Relaxed structures from a DFT study of the bcc Mo(110) / P-3m1 Pt2Al3(11-20) junction

They can include metastable forms and reference structures, such as a clean host or a free molecule. Learned potentials proposed many of the starting structures, and made any amorphous part.

The stack (30 Al, 55 Mo and 20 Pt atoms), relaxed in r2SCAN under constraints:
105
Lattice="5.2084 0 0 0 14.6845 0 0 0 33" pbc="T T F"
Mo 1.42 0.667 6.5
Mo 4.261 2.002 6.5
Mo 1.894 3.337 6.5
Mo 4.735 4.672 6.5
Mo 2.367 6.007 6.5
Mo 0 7.342 6.5
Mo 2.841 8.677 6.5
Mo 0.473 10.012 6.5
Mo 3.314 11.347 6.5
Mo 0.947 12.682 6.5
Mo 3.788 14.017 6.5
Mo 0 0 8.738
Mo 2.841 1.335 8.738
Mo 0.473 2.67 8.738
Mo 3.314 4.005 8.738
Mo 0.947 5.34 8.738
Mo 3.788 6.675 8.738
Mo 1.42 8.01 8.738
Mo 4.261 9.345 8.738
Mo 1.894 10.68 8.738
Mo 4.735 12.015 8.738
Mo 2.367 13.35 8.738
Mo 1.413 0.675 10.971
Mo 4.251 2.01 10.974
Mo 1.887 3.346 10.974
Mo 4.732 4.678 10.98
Mo 2.374 6.009 10.989
Mo 0.009 7.342 10.979
Mo 2.848 8.676 10.975
Mo 0.479 10.006 10.989
Mo 3.315 11.34 10.969
Mo 0.941 12.682 10.968
Mo 3.781 14.019 10.971
Mo 5.16 0.016 13.2
Mo 2.795 1.334 13.196
Mo 0.449 2.682 13.207
Mo 3.319 4.002 13.225
Mo 0.959 5.343 13.225
Mo 3.799 6.675 13.216
Mo 1.457 8.017 13.228
Mo 4.31 9.356 13.225
Mo 1.89 10.657 13.213
Mo 4.726 12.013 13.19
Mo 2.365 13.35 13.185
Mo 1.333 0.624 15.348
Mo 0.896 12.664 15.288
Mo 1.851 3.325 15.394
Mo 0.115 7.353 15.388
Mo 2.912 8.722 15.43
Mo 3.356 11.363 15.411
Mo 3.716 14.024 15.448
Mo 4.181 1.994 15.484
Mo 4.712 4.679 15.454
Mo 2.474 6.001 15.466
Mo 0.505 10.014 15.548
Al 2.138 13.078 17.578
Al 4.914 0.379 17.683
Pt 0.349 3.021 17.748
Al 3.124 3.555 17.692
Al 0.981 5.492 17.657
Al 4.211 7.575 17.691
Pt 1.731 7.968 17.74
Al 2.666 10.335 17.73
Pt 4.783 12.257 17.656
Pt 2.417 0.958 17.769
Al 1.13 1.845 19.843
Pt 0.14 6.771 19.841
Al 1.177 9.207 19.826
Pt 1.926 11.669 19.76
Pt 1.995 4.315 19.854
Al 4.527 4.306 19.905
Al 2.835 6.734 19.889
Pt 0.336 14.055 19.897
Al 3.053 14.288 19.879
Al 4.421 11.701 20.039
Al 1.083 5.532 21.943
Al 4.442 7.961 21.942
Pt 0.196 10.396 21.925
Pt 2.025 0.636 21.961
Al 4.54 0.645 21.976
Pt 0.263 3.071 21.958
Al 2.963 3.08 21.951
Pt 1.937 7.973 21.963
Al 2.893 10.395 21.958
Al 1.181 12.846 21.981
Al 1.113 1.849 24.042
Pt 1.98 4.297 24.042
Al 4.484 4.304 24.042
Pt 0.246 6.744 24.042
Al 2.951 6.737 24.042
Al 1.113 9.191 24.042
Pt 1.98 11.639 24.042
Al 4.484 11.646 24.042
Pt 0.246 14.086 24.042
Al 2.951 14.079 24.042
Pt 1.98 0.625 26.14
Al 4.484 0.632 26.14
Pt 0.246 3.073 26.14
Al 2.951 3.066 26.14
Al 1.113 5.52 26.14
Pt 1.98 7.968 26.14
Al 4.484 7.975 26.14
Pt 0.246 10.415 26.14
Al 2.951 10.408 26.14
Al 1.113 12.863 26.14

The stack (30 Al, 55 Mo and 20 Pt atoms), relaxed in r2SCAN under constraints:
105
Lattice="5.2084 0 0 0 14.6845 0 0 0 33" pbc="T T F"
Mo 1.42 0.667 6.5
Mo 4.261 2.002 6.5
Mo 1.894 3.337 6.5
Mo 4.735 4.672 6.5
Mo 2.367 6.007 6.5
Mo 0 7.342 6.5
Mo 2.841 8.677 6.5
Mo 0.473 10.012 6.5
Mo 3.314 11.347 6.5
Mo 0.947 12.682 6.5
Mo 3.788 14.017 6.5
Mo 0 0 8.738
Mo 2.841 1.335 8.738
Mo 0.473 2.67 8.738
Mo 3.314 4.005 8.738
Mo 0.947 5.34 8.738
Mo 3.788 6.675 8.738
Mo 1.42 8.01 8.738
Mo 4.261 9.345 8.738
Mo 1.894 10.68 8.738
Mo 4.735 12.015 8.738
Mo 2.367 13.35 8.738
Mo 1.415 0.674 10.986
Mo 4.251 2.002 10.989
Mo 1.884 3.338 10.982
Mo 4.727 4.668 10.978
Mo 2.368 5.998 10.977
Mo 0.005 7.335 10.966
Mo 2.849 8.674 10.956
Mo 0.483 10.014 10.971
Mo 3.322 11.354 10.961
Mo 0.948 12.694 10.977
Mo 3.784 14.024 10.983
Mo 2.792 1.326 13.228
Mo 0.441 2.678 13.225
Mo 3.297 4.001 13.23
Mo 0.94 5.349 13.225
Mo 3.78 6.673 13.197
Mo 1.444 8.008 13.186
Mo 4.31 9.346 13.17
Mo 1.916 10.671 13.178
Mo 4.755 12.019 13.186
Mo 2.386 13.356 13.218
Mo 5.164 14.683 13.25
Mo 3.457 11.378 15.35
Mo 1.303 0.576 15.392
Mo 1.804 3.325 15.397
Mo 4.671 4.735 15.437
Mo 0.045 7.372 15.418
Mo 2.918 8.708 15.355
Mo 0.564 9.978 15.404
Mo 0.971 12.607 15.382
Mo 4.154 2.034 15.493
Mo 2.421 6.028 15.455
Mo 3.73 14.047 15.535
Al 3.027 3.888 17.702
Al 0.741 5.971 17.688
Pt 1.759 8.351 17.714
Al 2.511 10.861 17.733
Pt 2.207 1.326 17.775
Pt 0.292 3.487 17.782
Al 4.341 8.659 17.752
Pt 5.087 11.253 17.765
Al 1.298 13.565 17.763
Al 4.667 1.074 17.899
Pt 1.924 4.856 19.834
Pt 0.114 7.287 19.842
Al 2.825 7.29 19.819
Al 0.904 9.758 19.751
Al 1.157 2.386 19.887
Al 4.439 4.824 19.904
Pt 1.828 12.188 19.852
Al 4.319 12.213 19.937
Pt 0.226 14.611 19.939
Al 2.923 14.677 19.896
Al 1.035 6.077 21.94
Pt 1.872 8.519 21.934
Al 4.375 8.496 21.938
Al 2.832 10.928 21.949
Pt 1.94 1.176 21.984
Al 4.436 1.202 21.984
Pt 0.177 3.617 21.971
Al 2.879 3.63 21.959
Pt 0.131 10.939 21.953
Al 1.071 13.38 21.999
Al 1.035 2.39 24.046
Pt 1.902 4.838 24.046
Al 4.406 4.845 24.046
Pt 0.168 7.285 24.046
Al 2.873 7.278 24.046
Al 1.035 9.732 24.046
Pt 1.902 12.18 24.046
Al 4.406 12.187 24.046
Pt 0.168 14.627 24.046
Al 2.873 14.62 24.046
Pt 1.902 1.166 26.144
Al 4.406 1.173 26.144
Pt 0.168 3.614 26.144
Al 2.873 3.607 26.144
Al 1.035 6.061 26.144
Pt 1.902 8.509 26.144
Al 4.406 8.516 26.144
Al 2.873 10.949 26.144
Pt 0.168 10.956 26.144
Al 1.035 13.404 26.144

The stack (30 Al, 55 Mo and 20 Pt atoms), relaxed in r2SCAN under constraints:
105
Lattice="5.2084 0 0 0 14.6845 0 0 0 33" pbc="T T F"
Mo 1.42 0.667 6.5
Mo 4.261 2.002 6.5
Mo 1.894 3.337 6.5
Mo 4.735 4.672 6.5
Mo 2.367 6.007 6.5
Mo 0 7.342 6.5
Mo 2.841 8.677 6.5
Mo 0.473 10.012 6.5
Mo 3.314 11.347 6.5
Mo 0.947 12.682 6.5
Mo 3.788 14.017 6.5
Mo 0 0 8.738
Mo 2.841 1.335 8.738
Mo 0.473 2.67 8.738
Mo 3.314 4.005 8.738
Mo 0.947 5.34 8.738
Mo 3.788 6.675 8.738
Mo 1.42 8.01 8.738
Mo 4.261 9.345 8.738
Mo 1.894 10.68 8.738
Mo 4.735 12.015 8.738
Mo 2.367 13.35 8.738
Mo 1.427 0.662 10.971
Mo 4.268 2.002 10.977
Mo 1.906 3.334 10.979
Mo 4.744 4.668 10.971
Mo 2.369 6.014 10.981
Mo 5.206 7.344 10.971
Mo 2.832 8.684 10.974
Mo 0.464 10.016 10.983
Mo 3.313 11.349 10.976
Mo 0.949 12.681 10.974
Mo 3.791 14.019 10.98
Mo 0.028 0.003 13.2
Mo 2.881 1.331 13.23
Mo 0.505 2.652 13.202
Mo 3.337 4.003 13.201
Mo 0.966 5.343 13.208
Mo 3.768 6.675 13.193
Mo 1.398 8.02 13.224
Mo 4.244 9.353 13.211
Mo 1.869 10.681 13.222
Mo 4.714 12.029 13.22
Mo 2.364 13.344 13.205
Mo 4.787 4.617 15.331
Mo 1.495 0.702 15.382
Mo 4.317 1.978 15.439
Mo 2.391 6.056 15.43
Mo 5.132 7.32 15.39
Mo 2.782 8.698 15.439
Mo 0.358 10.014 15.447
Mo 3.291 11.324 15.436
Mo 0.938 12.684 15.39
Mo 2.002 3.378 15.463
Mo 3.817 14.002 15.501
Al 0.931 5.392 17.548
Al 0.677 2.701 17.641
Al 2.977 0.792 17.707
Pt 3.577 4.871 17.721
Pt 0.969 7.942 17.699
Al 1.887 10.345 17.659
Al 4.797 12.28 17.671
Pt 0.234 0.228 17.751
Al 3.583 7.408 17.819
Pt 2.347 12.842 17.77
Pt 0.438 4.132 19.766
Pt 2.446 9.021 19.85
Al 4.93 9.035 19.766
Pt 0.614 11.44 19.826
Al 1.336 13.901 19.848
Al 4.638 1.548 19.893
Pt 2.108 1.668 19.878
Al 1.39 6.614 19.865
Al 3.298 11.484 19.904
Al 3.126 3.999 19.985
Al 1.26 2.913 21.944
Pt 2.232 5.341 21.934
Al 4.743 5.361 21.937
Al 3.268 7.809 21.927
Al 1.445 10.213 21.927
Pt 0.456 0.429 21.965
Al 3.158 0.425 21.973
Pt 0.549 7.788 21.954
Pt 2.265 12.682 21.953
Al 4.775 12.678 21.955
Pt 2.24 1.67 24.034
Al 4.744 1.677 24.034
Pt 0.506 4.117 24.034
Al 3.211 4.11 24.034
Al 1.373 6.565 24.034
Pt 2.24 9.012 24.034
Al 4.744 9.019 24.034
Pt 0.506 11.459 24.034
Al 3.211 11.453 24.034
Al 1.373 13.907 24.034
Pt 0.506 0.446 26.131
Al 3.211 0.439 26.131
Al 1.373 2.894 26.131
Pt 2.24 5.341 26.131
Al 4.744 5.348 26.131
Pt 0.506 7.788 26.131
Al 3.211 7.781 26.131
Al 1.373 10.236 26.131
Pt 2.24 12.683 26.131
Al 4.744 12.69 26.131

The stack (30 Al, 55 Mo and 20 Pt atoms), relaxed in r2SCAN under constraints:
105
Lattice="5.2084 0 0 0 14.6845 0 0 0 33" pbc="T T F"
Mo 1.42 0.667 6.5
Mo 4.261 2.002 6.5
Mo 1.894 3.337 6.5
Mo 4.735 4.672 6.5
Mo 2.367 6.007 6.5
Mo 0 7.342 6.5
Mo 2.841 8.677 6.5
Mo 0.473 10.012 6.5
Mo 3.314 11.347 6.5
Mo 0.947 12.682 6.5
Mo 3.788 14.017 6.5
Mo 0 0 8.738
Mo 2.841 1.335 8.738
Mo 0.473 2.67 8.738
Mo 3.314 4.005 8.738
Mo 0.947 5.34 8.738
Mo 3.788 6.675 8.738
Mo 1.42 8.01 8.738
Mo 4.261 9.345 8.738
Mo 1.894 10.68 8.738
Mo 4.735 12.015 8.738
Mo 2.367 13.35 8.738
Mo 1.428 0.667 10.977
Mo 4.278 1.998 10.976
Mo 1.911 3.332 10.971
Mo 4.74 4.673 10.972
Mo 2.362 6.007 10.972
Mo 5.192 7.348 10.971
Mo 2.824 8.682 10.976
Mo 0.466 10.013 10.977
Mo 3.311 11.348 10.975
Mo 0.947 12.682 10.978
Mo 3.792 14.016 10.975
Mo 2.891 1.324 13.217
Mo 0.509 2.666 13.203
Mo 3.349 4.009 13.207
Mo 0.946 5.34 13.181
Mo 3.753 6.671 13.207
Mo 1.385 8.014 13.203
Mo 4.212 9.355 13.217
Mo 1.847 10.695 13.219
Mo 4.716 12.009 13.209
Mo 2.387 13.355 13.209
Mo 0.048 14.669 13.218
Mo 4.454 2.026 15.405
Mo 2.036 3.293 15.399
Mo 4.82 4.733 15.408
Mo 2.28 5.947 15.407
Mo 5.065 7.386 15.399
Mo 2.648 8.653 15.407
Mo 3.234 11.311 15.399
Mo 3.872 14.056 15.4
Mo 1.518 0.674 15.458
Mo 0.377 10.005 15.457
Mo 0.948 12.681 15.508
Al 3.094 1.607 17.66
Al 4.018 9.06 17.661
Al 1.822 11.203 17.75
Pt 4.22 3.968 17.801
Pt 2.895 6.697 17.801
Pt 4.558 11.564 17.772
Pt 2.55 13.786 17.77
Al 0.078 14.145 17.753
Al 1.58 4.144 17.866
Al 0.326 6.528 17.861
Al 1.646 0.397 19.897
Pt 4.328 0.449 19.859
Al 0.079 2.844 19.868
Pt 2.579 2.855 19.89
Al 3.558 5.333 19.853
Al 1.825 7.822 19.867
Pt 4.534 7.812 19.89
Pt 2.783 10.218 19.858
Al 0.257 10.27 19.898
Al 3.553 12.676 19.852
Al 3.512 1.667 21.975
Al 1.693 4.112 21.957
Pt 4.403 4.111 21.967
Al 0.211 6.555 21.957
Pt 2.709 6.556 21.966
Al 3.6 9 21.975
Al 1.749 11.458 21.966
Pt 4.451 11.464 21.971
Al 0.154 13.894 21.966
Pt 2.66 13.888 21.971
Al 1.718 0.446 24.052
Pt 4.423 0.439 24.052
Al 0.185 2.879 24.052
Pt 2.689 2.886 24.052
Al 3.556 5.334 24.052
Al 1.718 7.788 24.052
Pt 4.423 7.781 24.052
Al 0.185 10.222 24.052
Pt 2.689 10.228 24.052
Al 3.556 12.676 24.052
Al 3.556 1.663 26.15
Al 1.718 4.117 26.15
Pt 4.423 4.11 26.15
Al 0.185 6.55 26.15
Pt 2.689 6.557 26.15
Al 3.556 9.005 26.15
Al 1.718 11.459 26.15
Pt 4.423 11.452 26.15
Al 0.185 13.893 26.15
Pt 2.689 13.9 26.15

One of the parted halves (55 Mo atoms), relaxed in r2SCAN with the first 22 atoms held:
55
Lattice="5.2084 0 0 0 14.6845 0 0 0 33" pbc="T T F"
Mo 1.42 0.667 6.5
Mo 4.261 2.002 6.5
Mo 1.894 3.337 6.5
Mo 4.735 4.672 6.5
Mo 2.367 6.007 6.5
Mo 0 7.342 6.5
Mo 2.841 8.677 6.5
Mo 0.473 10.012 6.5
Mo 3.314 11.347 6.5
Mo 0.947 12.682 6.5
Mo 3.788 14.017 6.5
Mo 0 0 8.738
Mo 2.841 1.335 8.738
Mo 0.473 2.67 8.738
Mo 3.314 4.005 8.738
Mo 0.947 5.34 8.738
Mo 3.788 6.675 8.738
Mo 1.42 8.01 8.738
Mo 4.261 9.345 8.738
Mo 1.894 10.68 8.738
Mo 4.735 12.015 8.738
Mo 2.367 13.35 8.738
Mo 1.42 0.667 10.976
Mo 4.261 2.002 10.976
Mo 1.894 3.337 10.976
Mo 4.735 4.672 10.976
Mo 2.367 6.007 10.976
Mo 0 7.342 10.976
Mo 2.841 8.677 10.976
Mo 0.473 10.012 10.976
Mo 3.314 11.347 10.976
Mo 0.947 12.682 10.976
Mo 3.788 14.017 10.976
Mo 0 0 13.224
Mo 2.841 1.335 13.224
Mo 0.474 2.67 13.224
Mo 3.315 4.005 13.224
Mo 0.947 5.34 13.224
Mo 3.788 6.675 13.224
Mo 1.421 8.01 13.223
Mo 4.262 9.345 13.223
Mo 1.894 10.68 13.223
Mo 4.735 12.015 13.223
Mo 2.368 13.35 13.223
Mo 1.42 0.667 15.359
Mo 4.261 2.003 15.359
Mo 1.894 3.337 15.358
Mo 4.735 4.672 15.359
Mo 2.367 6.008 15.359
Mo 0 7.341 15.359
Mo 2.841 8.677 15.359
Mo 0.473 10.011 15.358
Mo 3.314 11.347 15.358
Mo 0.947 12.682 15.359
Mo 3.788 14.017 15.359

One of the parted halves (30 Al and 20 Pt atoms), relaxed in r2SCAN with the first 20 atoms held:
50
Lattice="5.2084 0 0 0 14.6845 0 0 0 33" pbc="T T F"
Al 1.035 2.39 24.046
Pt 1.902 4.838 24.046
Al 4.406 4.845 24.046
Pt 0.168 7.285 24.046
Al 2.873 7.278 24.046
Al 1.035 9.732 24.046
Pt 1.902 12.18 24.046
Al 4.406 12.187 24.046
Pt 0.168 14.627 24.046
Al 2.873 14.62 24.046
Pt 1.902 1.166 26.144
Al 4.406 1.173 26.144
Pt 0.168 3.614 26.144
Al 2.873 3.607 26.144
Al 1.035 6.061 26.144
Pt 1.902 8.509 26.144
Al 4.406 8.516 26.144
Al 2.873 10.949 26.144
Pt 0.168 10.956 26.144
Al 1.035 13.404 26.144
Al 4.413 1.259 17.815
Al 2.868 3.52 17.814
Al 1.036 6.06 17.765
Al 4.412 8.602 17.815
Al 2.867 10.863 17.813
Al 1.036 13.402 17.765
Pt 1.876 1.143 17.855
Pt 0.196 3.634 17.855
Pt 1.875 8.487 17.855
Pt 0.196 10.977 17.854
Al 4.414 4.846 19.83
Al 2.866 7.276 19.831
Al 4.413 12.188 19.829
Al 2.866 14.618 19.831
Al 1.037 2.39 19.861
Pt 1.925 4.855 19.917
Pt 0.147 7.267 19.917
Al 1.036 9.732 19.861
Pt 1.924 12.197 19.917
Pt 0.147 14.609 19.916
Pt 1.911 1.176 21.96
Al 4.4 1.169 21.959
Pt 0.161 3.604 21.961
Al 2.88 3.611 21.959
Al 1.035 6.061 21.971
Pt 1.91 8.518 21.96
Al 4.4 8.511 21.959
Pt 0.16 10.947 21.961
Al 2.879 10.953 21.96
Al 1.035 13.404 21.971
